Relaxed structures: Fm-3m Ag(111) on P63/mmc Nb2AlC(0001)

13 cells of Ag(111) on 12 of Nb2AlC(0001), with [3-41] along [1-100]; the film is strained by +3.1% and +3.1% in the plane and −2.2% along its normal. The learned potential PET-MAD placed the film on the substrate, for up to three pairs of terminations. DFT then relaxed up to 6 Å on each side of the interface, with the rest of the substrate held and the rest of the film rigid, and the same atoms of each slab alone.

The interface (Ag65Al24C24Nb48), relaxed in r2SCAN+rVV10:
161
Lattice="0 10.7269 0 -9.2898 -5.3635 0 0 0 38.4" pbc="T T F"
Al -9.285 -3.578 7.544
Al -7.737 -0.896 7.544
Al -4.64 -0.896 7.544
Al -9.285 1.786 7.544
Al -6.189 1.786 7.544
Al -3.092 1.786 7.544
Al -7.737 4.467 7.544
Al -4.64 4.467 7.544
Al -1.544 4.467 7.544
Al -6.189 7.149 7.544
Al -3.092 7.149 7.544
Al -1.544 9.831 7.544
Nb -6.194 -1.79 9.76
Nb -7.743 0.892 9.76
Nb -4.646 0.892 9.76
Nb -1.55 0.892 9.76
Nb -6.194 3.574 9.76
Nb -3.098 3.573 9.76
Nb -0.001 3.574 9.76
Nb -7.743 6.255 9.76
Nb -4.646 6.255 9.76
Nb -1.55 6.255 9.76
Nb -3.098 8.937 9.76
Nb -0.001 8.937 9.76
C -7.742 -2.682 10.996
C -4.646 -2.682 10.996
C -6.194 0 10.996
C -3.098 0 10.996
C -0.001 0 10.996
C -7.742 2.682 10.996
C -4.646 2.682 10.996
C -1.549 2.682 10.996
C -6.194 5.364 10.996
C -3.098 5.364 10.996
C -0.001 5.364 10.996
C -1.549 8.045 10.996
Nb -6.193 -3.576 12.249
Nb -7.742 -0.894 12.249
Nb -4.645 -0.894 12.249
Nb -1.548 -0.894 12.249
Nb -6.193 1.788 12.249
Nb -3.097 1.788 12.249
Nb 0 1.788 12.249
Nb -7.742 4.469 12.249
Nb -4.645 4.47 12.249
Nb -1.548 4.47 12.249
Nb -3.097 7.151 12.249
Nb 0 7.151 12.249
Al -7.742 -4.47 14.479
Al -6.193 -1.788 14.479
Al -3.097 -1.788 14.479
Al -7.742 0.894 14.479
Al -4.645 0.894 14.479
Al -1.548 0.894 14.479
Al -6.193 3.576 14.479
Al -3.097 3.576 14.479
Al 0 3.576 14.479
Al -4.645 6.257 14.479
Al -1.548 6.257 14.479
Al 0 8.939 14.479
Nb -9.275 -3.58 16.728
Nb -7.727 -0.899 16.721
Nb -4.64 -0.894 16.729
Nb -1.546 -0.878 16.731
Nb -6.202 1.779 16.727
Nb -3.101 1.782 16.72
Nb -7.743 4.468 16.742
Nb -4.657 4.454 16.724
Nb -1.547 4.466 16.703
Nb -6.181 7.141 16.73
Nb -3.101 7.157 16.716
Nb -0.003 7.161 16.72
C -3.093 5.346 17.941
C -0.017 5.365 17.946
C -9.274 -5.337 18.018
C -7.735 -2.673 17.988
C -6.21 -0.001 17.995
C -3.085 0.015 17.999
C -7.781 2.681 17.997
C -4.651 2.676 17.986
C -1.539 2.702 17.952
C -6.183 5.335 18.006
C -4.635 8.022 17.995
C -1.559 8.044 17.972
Nb -9.279 -1.755 19.176
Nb -6.157 -1.792 19.191
Nb -3.102 -1.776 19.195
Nb -7.783 0.887 19.187
Nb -4.651 0.881 19.188
Nb -1.536 0.952 19.195
Nb -6.214 3.505 19.197
Nb -3.078 3.56 19.178
Nb -4.606 6.205 19.194
Nb -1.575 6.248 19.167
Nb -7.676 6.286 19.195
Nb -0.068 8.969 19.194
Ag -7.598 -1.741 21.623
Ag -4.565 -0.836 21.584
Ag -1.783 -0.304 21.646
Ag -6.456 1.225 21.628
Ag -3.815 2.135 21.621
Ag -1.106 2.73 21.621
Ag -3.052 5.026 21.607
Ag -0.14 5.712 21.601
Ag -5.412 7.235 21.647
Ag -2.293 7.703 21.621
Ag -8.457 3.122 21.717
Ag -5.869 4.481 21.709
Ag -8.418 -4.733 21.775
Ag -6.225 -0.491 23.915
Ag -3.403 0.399 23.923
Ag -5.493 2.505 23.942
Ag -4.023 8.256 23.92
Ag -6.991 -3.34 23.958
Ag -9.132 -1.302 23.956
Ag -0.62 1.196 24.006
Ag -8.307 1.535 23.979
Ag -2.68 3.31 23.955
Ag -7.617 4.508 24.02
Ag -4.728 5.441 23.992
Ag -1.888 6.155 23.962
Ag -1.149 8.992 23.953
Ag -8.617 -2.922 26.252
Ag -5.759 -2.097 26.252
Ag -2.901 -1.271 26.252
Ag -7.903 -0.034 26.252
Ag -5.044 0.791 26.252
Ag -2.186 1.617 26.252
Ag -7.188 2.854 26.252
Ag -4.33 3.679 26.252
Ag -1.472 4.505 26.252
Ag -6.474 5.742 26.252
Ag -3.615 6.567 26.252
Ag -0.757 7.393 26.252
Ag -0.042 10.281 26.252
Ag -8.139 -4.574 28.545
Ag -7.424 -1.687 28.545
Ag -4.566 -0.861 28.545
Ag -1.707 -0.036 28.545
Ag -6.71 1.202 28.545
Ag -3.851 2.027 28.545
Ag -0.993 2.852 28.545
Ag -8.853 3.264 28.545
Ag -5.995 4.09 28.545
Ag -3.137 4.915 28.545
Ag -0.278 5.74 28.545
Ag -5.28 6.978 28.545
Ag -2.422 7.803 28.545
Ag -6.95 -3.335 30.84
Ag -9.094 -1.272 30.84
Ag -6.235 -0.447 30.84
Ag -3.377 0.378 30.84
Ag -0.518 1.203 30.84
Ag -8.379 1.616 30.84
Ag -5.521 2.441 30.84
Ag -2.662 3.266 30.84
Ag -7.664 4.504 30.84
Ag -4.806 5.329 30.84
Ag -1.948 6.154 30.84
Ag -4.091 8.217 30.84
Ag -1.233 9.042 30.84

The strained slab of Fm-3m Ag(111) alone (Ag65), relaxed in r2SCAN+rVV10:
65
Lattice="0 10.7269 0 -9.2898 -5.3635 0 0 0 22.4" pbc="T T F"
Ag -8.122 -4.564 6.657
Ag -7.407 -1.677 6.657
Ag -4.549 -0.852 6.657
Ag -1.69 -0.026 6.657
Ag -6.693 1.211 6.657
Ag -3.834 2.036 6.657
Ag -0.975 2.861 6.656
Ag -8.836 3.272 6.657
Ag -5.977 4.099 6.657
Ag -3.119 4.924 6.656
Ag -0.262 5.75 6.657
Ag -5.263 6.987 6.657
Ag -2.405 7.813 6.657
Ag -6.925 -3.333 8.92
Ag -9.069 -1.27 8.92
Ag -6.211 -0.445 8.92
Ag -3.353 0.381 8.92
Ag -0.494 1.206 8.92
Ag -8.354 1.618 8.92
Ag -5.497 2.444 8.92
Ag -2.638 3.269 8.92
Ag -7.64 4.507 8.919
Ag -4.781 5.332 8.92
Ag -1.923 6.157 8.92
Ag -4.066 8.22 8.92
Ag -1.208 9.045 8.92
Ag -8.603 -2.919 11.197
Ag -5.745 -2.094 11.197
Ag -2.887 -1.269 11.197
Ag -7.889 -0.031 11.197
Ag -5.03 0.794 11.197
Ag -2.172 1.619 11.197
Ag -7.174 2.857 11.197
Ag -4.316 3.682 11.197
Ag -1.457 4.507 11.197
Ag -6.46 5.745 11.197
Ag -3.601 6.57 11.197
Ag -0.743 7.395 11.197
Ag -0.028 10.283 11.197
Ag -8.125 -4.572 13.49
Ag -7.41 -1.684 13.49
Ag -4.552 -0.859 13.49
Ag -1.693 -0.034 13.49
Ag -6.696 1.204 13.49
Ag -3.837 2.029 13.49
Ag -0.979 2.854 13.49
Ag -8.839 3.267 13.49
Ag -5.981 4.092 13.49
Ag -3.123 4.917 13.49
Ag -0.264 5.742 13.49
Ag -5.266 6.98 13.49
Ag -2.408 7.805 13.49
Ag -6.936 -3.333 15.786
Ag -9.079 -1.27 15.786
Ag -6.221 -0.445 15.786
Ag -3.363 0.381 15.786
Ag -0.504 1.206 15.786
Ag -8.365 1.618 15.786
Ag -5.507 2.443 15.786
Ag -2.648 3.269 15.786
Ag -7.65 4.506 15.786
Ag -4.792 5.332 15.786
Ag -1.933 6.157 15.786
Ag -4.077 8.22 15.786
Ag -1.219 9.045 15.786

The interface (Ag65Al24C24Nb48), relaxed in r2SCAN+rVV10:
161
Lattice="0 10.7269 0 -9.2898 -5.3635 0 0 0 38.4" pbc="T T F"
Nb -9.287 -3.577 7.696
Nb -7.739 -0.895 7.696
Nb -4.642 -0.895 7.696
Nb -9.287 1.786 7.696
Nb -6.191 1.787 7.696
Nb -3.094 1.786 7.696
Nb -7.739 4.468 7.696
Nb -4.642 4.468 7.696
Nb -1.546 4.468 7.696
Nb -6.191 7.15 7.696
Nb -3.094 7.15 7.696
Nb -1.546 9.832 7.696
C -7.739 -2.684 8.867
C -9.287 -0.003 8.867
C -6.19 -0.003 8.867
C -3.094 -0.003 8.867
C -7.739 2.679 8.867
C -4.642 2.679 8.867
C -1.546 2.679 8.867
C -9.287 5.361 8.867
C -6.19 5.361 8.867
C -3.094 5.361 8.867
C -4.642 8.043 8.867
C -1.546 8.043 8.867
Nb -9.285 -1.789 10.118
Nb -6.189 -1.789 10.118
Nb -7.737 0.893 10.118
Nb -4.641 0.893 10.118
Nb -1.544 0.893 10.118
Nb -9.285 3.575 10.118
Nb -6.189 3.575 10.118
Nb -3.092 3.575 10.118
Nb -7.737 6.256 10.118
Nb -4.641 6.256 10.118
Nb -1.544 6.256 10.118
Nb -3.092 8.938 10.118
Al -6.193 -3.576 12.354
Al -7.742 -0.894 12.354
Al -4.645 -0.894 12.354
Al -1.548 -0.894 12.354
Al -6.193 1.788 12.354
Al -3.097 1.788 12.354
Al 0 1.788 12.354
Al -7.742 4.469 12.354
Al -4.645 4.47 12.354
Al -1.548 4.47 12.354
Al -3.097 7.151 12.354
Al 0 7.151 12.354
Nb -7.752 -4.476 14.584
Nb -6.198 -1.792 14.58
Nb -3.102 -1.786 14.592
Nb -7.742 0.895 14.579
Nb -4.641 0.892 14.587
Nb -1.553 0.896 14.595
Nb -6.196 3.57 14.584
Nb -3.098 3.576 14.589
Nb -0.009 3.576 14.582
Nb -4.652 6.258 14.584
Nb -1.554 6.266 14.584
Nb -0.003 8.939 14.59
C -7.753 -2.683 15.823
C -9.284 0.006 15.822
C -6.191 -0.011 15.823
C -7.731 2.672 15.839
C -4.638 2.677 15.838
C -1.55 2.692 15.85
C -6.201 5.354 15.831
C -3.1 5.37 15.834
C -4.657 8.037 15.842
C -1.552 8.041 15.85
C -3.101 0.006 15.858
C -9.286 5.359 15.852
Nb -6.223 -3.59 17.067
Nb -7.741 -0.899 17.068
Nb -4.655 -0.909 17.082
Nb -9.273 1.783 17.08
Nb -6.175 1.758 17.073
Nb -3.088 1.802 17.104
Nb 0 1.794 17.087
Nb -7.733 4.447 17.094
Nb -4.646 4.468 17.068
Nb -1.534 4.499 17.072
Nb -3.108 7.147 17.093
Nb -1.547 9.828 17.078
Al -6.299 -1.855 19.296
Al -3.134 -1.732 19.305
Al -7.67 0.836 19.299
Al -4.538 0.824 19.346
Al -1.479 0.87 19.311
Al -6.026 3.399 19.283
Al -0.01 3.659 19.299
Al -3.04 3.872 19.297
Al -7.852 6.128 19.345
Al -4.871 6.223 19.276
Al -1.554 6.426 19.345
Al -0.024 8.875 19.303
Ag -7.763 -0.921 21.425
Ag -5.979 1.414 21.445
Ag -1.392 4.871 21.446
Ag -6.657 -3.658 21.452
Ag -4.861 -1.472 21.466
Ag -2.774 0.331 21.521
Ag -8.788 1.882 21.457
Ag -0.413 2.203 21.471
Ag -9.245 4.842 21.533
Ag -2.124 8.119 21.537
Ag -3.668 3.035 21.615
Ag -6.468 4.253 21.626
Ag -3.993 5.962 21.637
Ag -8.628 -4.281 23.823
Ag -6.555 -2.115 23.817
Ag -4.464 -0.008 23.823
Ag -7.36 0.704 23.811
Ag -2.219 1.934 23.825
Ag -8.086 3.526 23.827
Ag -0.11 3.956 23.814
Ag -0.958 6.813 23.819
Ag -3.761 7.781 23.833
Ag -1.606 9.779 23.85
Ag -5.238 2.795 23.879
Ag -2.986 4.753 23.892
Ag -5.827 5.712 23.886
Ag -8.253 -2.597 26.133
Ag -3.251 -1.36 26.133
Ag -6.109 -0.534 26.133
Ag -8.968 0.291 26.133
Ag -1.107 0.703 26.133
Ag -3.966 1.528 26.133
Ag -6.824 2.354 26.133
Ag -1.822 3.591 26.133
Ag -4.68 4.417 26.133
Ag -7.539 5.242 26.133
Ag -2.537 6.479 26.133
Ag -5.395 7.305 26.133
Ag -0.393 8.542 26.133
Ag -7.061 -3.838 28.426
Ag -4.918 -1.775 28.426
Ag -7.776 -0.95 28.426
Ag -2.774 0.288 28.426
Ag -5.632 1.113 28.426
Ag -8.491 1.938 28.426
Ag -0.63 2.35 28.426
Ag -3.488 3.176 28.426
Ag -6.347 4.001 28.426
Ag -9.205 4.826 28.426
Ag -1.345 5.238 28.426
Ag -4.203 6.064 28.426
Ag -2.059 8.126 28.426
Ag -8.729 -4.248 30.722
Ag -6.585 -2.185 30.722
Ag -4.441 -0.122 30.722
Ag -7.3 0.703 30.722
Ag -2.298 1.94 30.722
Ag -5.156 2.766 30.722
Ag -8.014 3.591 30.722
Ag -0.154 4.003 30.722
Ag -3.012 4.829 30.722
Ag -5.871 5.654 30.722
Ag -0.869 6.891 30.722
Ag -3.727 7.717 30.722
Ag -1.583 9.779 30.722
